Relaxed point defects in ReRh (Pbcm)

Each is one defect in a periodic cell, named by the atoms that it adds and removes. Nearby atoms may have rearranged, and its site needn't be the most stable one. Unless it was free, the lattice is the bulk crystal's, which may come from another functional.

One Re vacancy (Re31Rh32), relaxed in r2SCAN:
63
Lattice="-5.5035 0 8.6223 5.5035 0 8.6223 5.5035 9.4951 0" pbc="T T T"
Rh 2.041 2.748 1.078
Rh 3.439 5.173 1.078
Re 4.795 7.51 1.078
Re 0.687 1.939 3.222
Rh 2.088 4.338 3.223
Rh 3.415 6.711 3.234
Re 4.825 9.168 3.261
Rh -2.075 0.4 5.382
Re 0.689 0.388 5.42
Rh 3.429 0.4 5.395
Re -0.691 2.758 5.387
Rh 2.067 2.776 5.371
Re 4.812 2.758 5.391
Re 0.699 5.136 5.384
Re 6.202 5.136 5.394
Rh 3.422 5.162 5.391
Rh 2.079 7.541 5.393
Re 4.806 7.507 5.373
Rh 7.582 7.541 5.385
Re 0.694 1.994 7.548
Rh 3.411 1.956 7.544
Rh 2.082 4.334 7.54
Re -0.694 4.367 7.536
Re 4.809 4.356 7.536
Re 6.199 6.732 7.536
Re 4.813 9.098 7.55
Rh -2.09 1.957 7.564
Re 0.698 6.746 7.565
Rh 3.421 6.714 7.551
Rh 2.047 9.096 7.555
Rh 7.586 9.086 7.553
Rh -2.07 0.414 9.7
Re 0.689 0.385 9.7
Rh 3.488 0.399 9.7
Re 4.836 2.746 9.7
Re -0.695 2.767 9.7
Rh 2.08 2.787 9.7
Re 0.7 5.132 9.7
Rh 3.425 5.146 9.7
Re 6.2 5.125 9.7
Rh 2.088 7.541 9.7
Re 4.812 7.492 9.7
Rh 7.577 7.53 9.7
Rh -2.09 1.957 11.837
Re 0.698 6.746 11.835
Rh 3.421 6.714 11.849
Rh 2.047 9.096 11.845
Rh 7.586 9.086 11.847
Re 0.694 1.994 11.853
Rh 3.411 1.956 11.856
Rh 2.082 4.334 11.86
Re -0.694 4.367 11.864
Re 4.809 4.356 11.864
Re 6.199 6.732 11.864
Re 4.813 9.098 11.851
Re 0.689 0.388 13.98
Rh 2.067 2.776 14.029
Rh 3.422 5.162 14.009
Re 4.806 7.507 14.027
Re 4.825 9.168 16.139
Re 0.687 1.939 16.179
Rh 2.088 4.338 16.177
Rh 3.415 6.711 16.166

One Rh vacancy (Re32Rh31), relaxed in r2SCAN:
63
Lattice="-5.5035 0 8.6223 5.5035 0 8.6223 5.5035 9.4951 0" pbc="T T T"
Re 0.691 0.367 1.078
Rh 2.1 2.774 1.078
Rh 3.42 5.17 1.078
Re 4.802 7.507 1.078
Re 0.708 1.98 3.22
Rh 2.088 4.326 3.231
Rh 3.419 6.711 3.242
Re 4.795 9.104 3.235
Rh -2.093 0.421 5.4
Re 0.687 0.387 5.39
Rh 3.411 0.421 5.378
Re -0.706 2.76 5.402
Rh 2.087 2.776 5.387
Re 4.797 2.76 5.375
Re 0.697 5.133 5.387
Re 6.201 5.133 5.39
Rh 3.416 5.163 5.392
Rh 2.081 7.539 5.392
Re 4.805 7.509 5.402
Rh 7.584 7.539 5.386
Re 0.692 1.98 7.54
Rh 3.428 1.958 7.54
Rh 2.083 4.331 7.546
Re -0.698 4.37 7.536
Re 4.807 4.357 7.541
Re 0.698 6.741 7.549
Re 6.205 6.728 7.547
Re 4.771 9.118 7.548
Rh 7.586 9.086 7.544
Rh -2.064 1.915 7.593
Rh 3.421 6.709 7.551
Rh 2.109 9.111 7.57
Re 0.672 0.385 9.7
Rh 3.42 0.417 9.7
Re -0.668 2.77 9.7
Rh 2.095 2.78 9.7
Re 4.81 2.758 9.7
Re 0.695 5.122 9.7
Re 6.201 5.136 9.7
Rh 3.428 5.162 9.7
Re 4.787 7.536 9.7
Rh 7.59 7.539 9.7
Rh 2.105 7.551 9.7
Rh -2.064 1.915 11.807
Rh 3.421 6.709 11.849
Rh 2.109 9.111 11.83
Re 0.692 1.98 11.86
Rh 3.428 1.958 11.86
Rh 2.083 4.331 11.854
Re -0.698 4.37 11.864
Re 4.807 4.357 11.859
Re 0.698 6.741 11.851
Re 6.205 6.728 11.853
Re 4.771 9.118 11.852
Rh 7.586 9.086 11.856
Re 0.687 0.387 14.01
Rh 2.087 2.776 14.013
Rh 3.416 5.163 14.009
Re 4.805 7.509 13.998
Re 0.708 1.98 16.18
Rh 2.088 4.326 16.169
Rh 3.419 6.711 16.158
Re 4.795 9.104 16.165
